Relaxed surfaces of Ga3ScO6 (Pna21)

Miller indices refer to the conventional cell with roughly a = 5.1 Å, b = 8.8 Å, c = 9.4 Å. A slab's termination, or an adsorbate's site, needn't be the most stable one. Unless it was free, the lattice is the bulk crystal's, which may come from another functional.

A (011) slab (24 Ga, 48 O and 8 Sc atoms), relaxed in r2SCAN with the first 34 atoms held:
80
Lattice="5.1573 0 0 0 12.9481 0 0 0 27.4353" pbc="T T F"
O 4.247 3.835 11.358
O 3.489 10.309 11.358
Sc 0.82 2.877 11.72
Sc 1.759 9.351 11.72
O 5.077 1.027 11.784
O 2.659 7.501 11.784
Ga 3.385 0.704 12.374
O 1.782 4.729 12.405
Ga 4.351 7.178 12.374
O 0.796 11.203 12.405
O 2.481 2.195 12.979
O 0.098 8.669 12.979
Ga 3.501 3.969 13.099
Ga 4.235 10.443 13.099
O 4.361 5.759 13.543
O 3.375 12.233 13.543
O 0.095 3.242 13.892
O 2.484 9.716 13.892
Ga 0.922 4.994 14.231
Ga 1.657 11.468 14.231
O 0.911 0.239 14.537
O 1.668 6.713 14.537
Ga 1.651 1.974 14.771
Ga 0.928 8.448 14.771
O 2.674 4.132 14.876
O 5.062 10.606 14.876
O 3.368 1.541 15.493
Sc 3.398 6.257 15.454
O 4.368 8.015 15.493
Sc 4.338 12.731 15.454
Ga 4.229 3.131 16.049
O 5.059 4.937 16.008
Ga 3.507 9.605 16.049
O 2.677 11.411 16.008
O 1.803 3.797 7.331
O 0.776 10.271 7.331
O 1.804 0.688 7.909
O 0.774 7.162 7.909
Ga 1.238 5.326 8.084
Ga 1.341 11.8 8.084
Ga 1.113 2.401 8.288
Ga 1.466 8.875 8.288
O 4.663 4.979 8.609
O 3.073 11.453 8.609
O 4.5 2.193 8.823
O 3.236 8.667 8.823
Sc 3.508 0.438 9.115
Sc 4.228 6.912 9.115
O 2.479 5.621 9.54
O 0.099 12.095 9.54
Ga 3.594 3.77 9.584
Ga 4.142 10.244 9.584
O 1.944 2.869 9.942
O 0.635 9.343 9.942
O 2.527 0.203 10.833
O 0.052 6.677 10.833
Ga 1.73 6.048 11.172
Ga 0.848 12.522 11.172
O 0.738 2.32 16.331
O 1.841 8.794 16.331
O 2.591 6.125 17.337
O 5.145 12.599 17.337
Ga 0.922 5.411 17.581
Ga 1.656 11.885 17.581
O 3.294 3.161 17.676
O 4.442 9.635 17.676
Sc 1.547 2.148 18.124
Sc 1.032 8.622 18.124
O 2.523 0.365 18.365
O 0.056 6.839 18.365
O 0.828 3.98 18.666
O 1.751 10.454 18.666
Ga 4.242 0.036 19.026
Ga 3.494 6.51 19.026
Ga 4.28 3.514 19.23
Ga 3.456 9.988 19.23
O 4.963 1.711 19.419
O 2.773 8.185 19.419
O 3.541 4.975 19.988
O 4.195 11.45 19.988

A (010) slab (24 Ga, 48 O and 8 Sc atoms), relaxed in r2SCAN:
80
Lattice="5.1573 0 0 0 9.5994 0 0 0 32.5371" pbc="T T F"
O 4.734 0.774 7.437
O 1.79 3.25 7.588
Sc 3.292 2.02 7.952
Ga 0.565 0.014 8.69
O 0.584 7.734 8.879
O 2.319 0.534 9.049
Ga 0.922 3.902 8.99
O 4.342 3.249 9.166
O 2.76 5.679 9.163
Ga 4.268 6.701 9.219
O 0.207 5.459 10.141
O 4.992 0.568 10.371
Ga 1.678 6.733 10.359
Ga 3.275 0.017 10.532
O 1.795 3.185 10.483
Ga 3.46 4.04 10.614
O 3.37 7.758 10.581
Sc 0.745 1.91 11.602
O 2.788 5.432 11.806
O 0.882 7.669 11.834
O 4.221 2.936 11.985
O 2.427 0.614 12.067
Sc 4.296 6.839 12.405
Ga 1.805 4.72 13.204
Ga 1.573 8.836 13.177
Ga 3.462 1.875 13.355
O 1.759 2.886 13.356
O 0.113 5.36 13.439
O 0.065 0.78 13.458
O 3.284 8.075 13.535
O 2.684 5.393 14.69
O 0.701 8.038 14.652
O 2.684 0.819 14.811
Ga 0.92 1.879 14.884
O 4.361 2.899 14.89
Ga 4.367 4.731 14.923
Ga 4.182 8.93 14.98
Sc 1.757 6.808 15.875
O 5.065 0.653 16.165
O 1.692 2.971 16.236
O 3.465 7.771 16.301
O 0.092 5.453 16.373
Sc 3.4 2.009 16.662
Ga 0.976 4.131 17.558
O 0.796 7.699 17.647
Ga 0.79 9.531 17.615
O 2.474 5.619 17.726
Ga 4.238 6.678 17.653
O 2.473 0.593 17.847
O 4.457 3.238 17.885
O 1.874 3.275 19.002
O 5.045 0.561 19.098
O 5.092 5.579 19.079
Ga 1.695 6.675 19.182
O 3.398 7.685 19.181
Ga 3.353 9.52 19.334
Ga 3.584 4.037 19.36
Sc 0.861 2.039 20.132
O 2.73 5.413 20.47
O 0.936 7.735 20.552
O 2.369 0.632 20.731
O 4.276 2.87 20.703
Sc 4.412 6.71 20.935
Ga 1.697 8.84 21.924
O 1.788 2.958 21.956
Ga 1.883 4.817 22.005
O 3.362 7.985 22.054
Ga 3.48 1.933 22.178
O 0.165 5.368 22.166
O 4.951 0.659 22.397
Ga 0.889 1.901 23.318
O 2.397 0.88 23.375
O 0.815 8.049 23.371
O 2.839 5.334 23.488
Ga 4.236 8.702 23.547
O 4.573 2.934 23.658
Ga 4.592 4.814 23.847
Sc 1.865 6.819 24.585
O 3.367 8.05 24.949
O 0.424 5.573 25.1

A (112) slab (48 Ga, 96 O and 16 Sc atoms), relaxed in r2SCAN with the first 66 atoms held:
160
Lattice="10.1046 0 0 -4.84 13.07 0 0 0 28.3795" pbc="T T F"
Ga 4.187 2.556 11.514
Sc 6.277 5.194 11.729
O 2.259 7.08 11.678
O -2.571 6.99 11.774
Ga -4.311 11.695 11.937
Sc 1.82 4.954 11.988
Ga 3.966 7.619 12.124
O 1.486 9.687 12.057
Ga 8.346 1.057 12.153
O 0.615 3.374 12.294
O 5.715 3.354 12.315
O -3.434 9.906 12.356
Ga 1.388 1.649 12.497
O -0.145 6.046 12.557
Ga 0.819 8.008 12.686
O -2.662 12.47 12.676
O 2.453 12.75 12.709
O 4.791 6.121 12.81
Sc 3.02 10.772 12.765
Ga -0.953 4.202 12.973
Sc -1.437 10.532 13.024
Ga 5.563 0.143 13.143
O 3.1 2.231 13.054
O -0.892 8.61 13.223
O 8.278 2.442 13.362
O 4.034 8.933 13.409
O 7.502 5 13.688
Ga -1.979 7.1 13.669
O 4.985 11.425 13.808
O 0.049 11.683 13.863
Ga 6.522 3.226 14.03
O 2.387 5.054 13.965
Ga 5.79 9.661 14.138
O 0.722 1.154 14.22
O 5.642 1.469 14.415
Ga 4.117 5.524 14.392
O 1.593 7.942 14.422
O 6.597 7.962 14.401
O -2.693 10.719 14.811
Ga -3.285 12.617 14.772
O -0.373 4.07 14.935
O 2.581 10.63 14.908
Sc 3.645 2.184 14.986
O 4.901 3.98 15.032
Sc 9.292 1.944 15.246
Ga 3.161 8.685 15.194
O -1.147 6.677 15.314
Ga 1.334 4.609 15.381
Ga 0.874 11.117 15.411
O 3.083 0.345 15.572
O 8.087 0.364 15.551
O 4.038 6.896 15.613
O 7.327 3.036 15.814
Ga 4.02 11.709 15.754
Ga -1.813 4.998 15.944
O 4.81 9.46 15.934
Sc 0.388 7.762 16.022
O -0.18 9.74 15.966
O 2.158 3.112 16.067
Ga 6.519 1.192 16.231
Sc 6.035 7.523 16.281
O -4.372 12.291 16.311
Ga -1.909 10.203 16.4
O 6.58 5.6 16.48
O 0.806 12.502 16.619
O 1.402 5.923 16.666
O -2.361 10.604 7.482
O 5.874 7.046 7.774
O 1.811 0.994 7.975
O 7.451 3.961 8.171
Ga -0.933 11.425 8.161
O 2.749 3.645 8.366
Ga 6.83 5.65 8.422
O 0.045 9.957 8.537
O 4.76 10.056 8.473
Sc 4.464 8.028 8.704
Sc -1.339 8.463 8.668
O 4.244 12.771 8.733
Ga 3.218 1.701 8.797
Ga -3.66 10.657 8.77
O -0.517 13.031 8.755
O 3.168 6.418 8.904
Ga 1.112 3.934 9.05
O -1.702 6.522 9.002
O -0.18 2.755 9.252
Sc 0.457 0.725 9.362
Ga 3.918 4.761 9.353
O 2.433 8.964 9.444
Ga 3.614 11.235 9.431
O 4.772 2.338 9.619
O -2.843 9.158 9.629
Ga 8.162 3.252 9.662
Sc 6.023 0.586 9.846
O 5.628 5.184 9.841
Ga 1.77 7.278 9.813
O 1.839 11.707 9.834
O 0.831 5.453 10.009
O -3.386 11.933 10.104
Ga 0.949 10.079 10.247
O -0.002 7.944 10.29
O 7.576 1.691 10.525
O 2.406 1.341 10.658
Ga -0.941 6.217 10.732
O 5.001 7.964 10.689
O 3.287 4.172 10.999
Ga -1.708 12.646 10.98
O 8.284 4.499 11.092
O -0.807 11.006 11.086
Ga 6.675 8.506 11.198
O 4.244 10.954 11.19
O 4.817 0.598 11.545
O -0.046 0.575 11.639
Ga 5.534 4.151 16.93
O 4.855 1.963 17.001
O 2.321 8.429 17.006
O -2.494 8.613 17.123
Ga 3.901 0.123 17.25
O -0.363 2.016 17.276
O 3.336 11.107 17.341
Ga 3.193 6.636 17.427
Ga 1.382 2.524 17.584
O 4.011 4.914 17.639
O -1.832 11.543 17.633
O -1.019 5.024 17.676
Ga 4.275 9.539 18.014
O 4.812 7.698 18.123
O 2.157 0.988 18.214
O 0.067 7.739 18.328
Sc -3.996 12.318 18.323
O 6.948 0.952 18.353
O 6.391 3.646 18.546
Ga 0.64 5.683 18.569
O 5.801 10.384 18.607
Ga 8.699 1.476 18.747
Ga 1.47 8.97 18.728
O 1.514 3.846 18.833
Ga -1.72 8.09 18.753
Sc 2.459 11.814 18.85
Ga 5.472 2.029 18.881
O 2.309 6.419 19.104
O 0.686 10.69 19.058
O 4.345 12.846 19.208
O 4.348 0.178 19.264
Sc 7.981 4.755 19.305
O 7.355 6.733 19.387
O 2.999 9.705 19.409
Ga -1.044 11.296 19.39
Sc 3.563 4.725 19.588
O 4.089 2.686 19.903
O 8.765 2.822 19.949
Ga 5.591 7.282 19.931
O -1.694 9.548 19.854
Ga 2.829 1.285 19.981
O -0.226 5.145 20.235
O -2.716 11.908 20.18
Ga 0.403 3.371 20.345
Ga -3.45 10.127 20.255
O 4.878 5.746 20.473
O 1.458 2.017 20.944
O 5.77 8.757 20.959

A (001) slab (24 Ga, 48 O and 8 Sc atoms), relaxed in r2SCAN with the first 40 atoms held:
80
Lattice="5.1573 0 0 0 8.6893 0 0 0 33.4313" pbc="T T F"
Ga 1.651 5.655 12.25
Ga 4.229 7.379 12.25
O 3.368 5.9 13.056
O 0.789 7.134 13.056
O 3.489 0.028 13.379
O 0.796 1.405 13.419
O 3.375 2.94 13.419
O 0.911 4.317 13.379
Sc 4.338 4.691 14.333
Sc 1.759 8.343 14.333
Ga 4.235 1.409 14.449
Ga 1.657 2.936 14.449
O 2.484 1.509 15.52
O 5.062 2.836 15.52
O 0.098 0.129 15.683
O 2.677 4.215 15.683
O 0.08 5.885 15.747
O 2.659 7.149 15.747
Ga 1.772 5.664 16.382
Ga 4.351 7.37 16.382
Ga 0.928 1.31 17.049
Ga 3.507 3.034 17.049
O 4.368 1.555 17.855
O 1.789 2.79 17.855
O 4.247 4.373 18.179
O 1.782 5.749 18.219
O 4.361 7.285 18.219
O 1.668 8.661 18.179
Sc 3.398 0.346 19.132
Sc 0.82 3.999 19.132
Ga 3.501 5.753 19.248
Ga 0.922 7.281 19.248
O 0.095 5.854 20.32
O 2.674 7.18 20.32
O 2.499 1.54 20.547
O 5.077 2.804 20.547
O 2.481 4.474 20.483
O 5.059 8.56 20.483
Ga 0.807 1.32 21.182
Ga 3.385 3.025 21.182
Ga 0.631 1.291 7.969
O 3.997 1.422 7.976
O 1.418 2.923 7.976
Ga 3.21 3.054 7.969
O 4.133 4.42 8.534
O 1.554 8.614 8.534
O 1.657 5.747 8.658
O 4.236 7.287 8.658
Ga 3.318 5.865 9.524
Ga 0.739 7.169 9.524
Sc 3.294 0.097 9.621
Sc 0.715 4.248 9.621
O 2.399 1.602 10.798
O 4.978 2.742 10.798
O 5.105 5.825 10.757
O 2.527 7.209 10.757
O 2.428 4.454 10.87
O 5.007 8.58 10.87
Ga 0.757 1.335 11.592
Ga 3.336 3.01 11.592
Ga 1.872 5.737 21.901
Ga 4.45 7.297 21.901
O 3.603 5.806 22.633
O 1.024 7.228 22.633
O 0.836 1.458 22.98
O 3.415 2.887 22.98
O 1.156 4.621 23.252
O 3.734 8.412 23.252
Sc 4.343 4.457 24.051
Sc 1.765 8.577 24.051
Ga 4.418 1.456 24.251
Ga 1.839 2.888 24.251
O 2.712 1.402 24.985
O 0.133 2.942 24.985
Ga 1.639 5.582 25.083
Ga 4.218 7.452 25.083
O 0.155 0.14 25.316
O 2.733 4.205 25.316
O 5.045 5.877 25.39
O 2.467 7.157 25.39
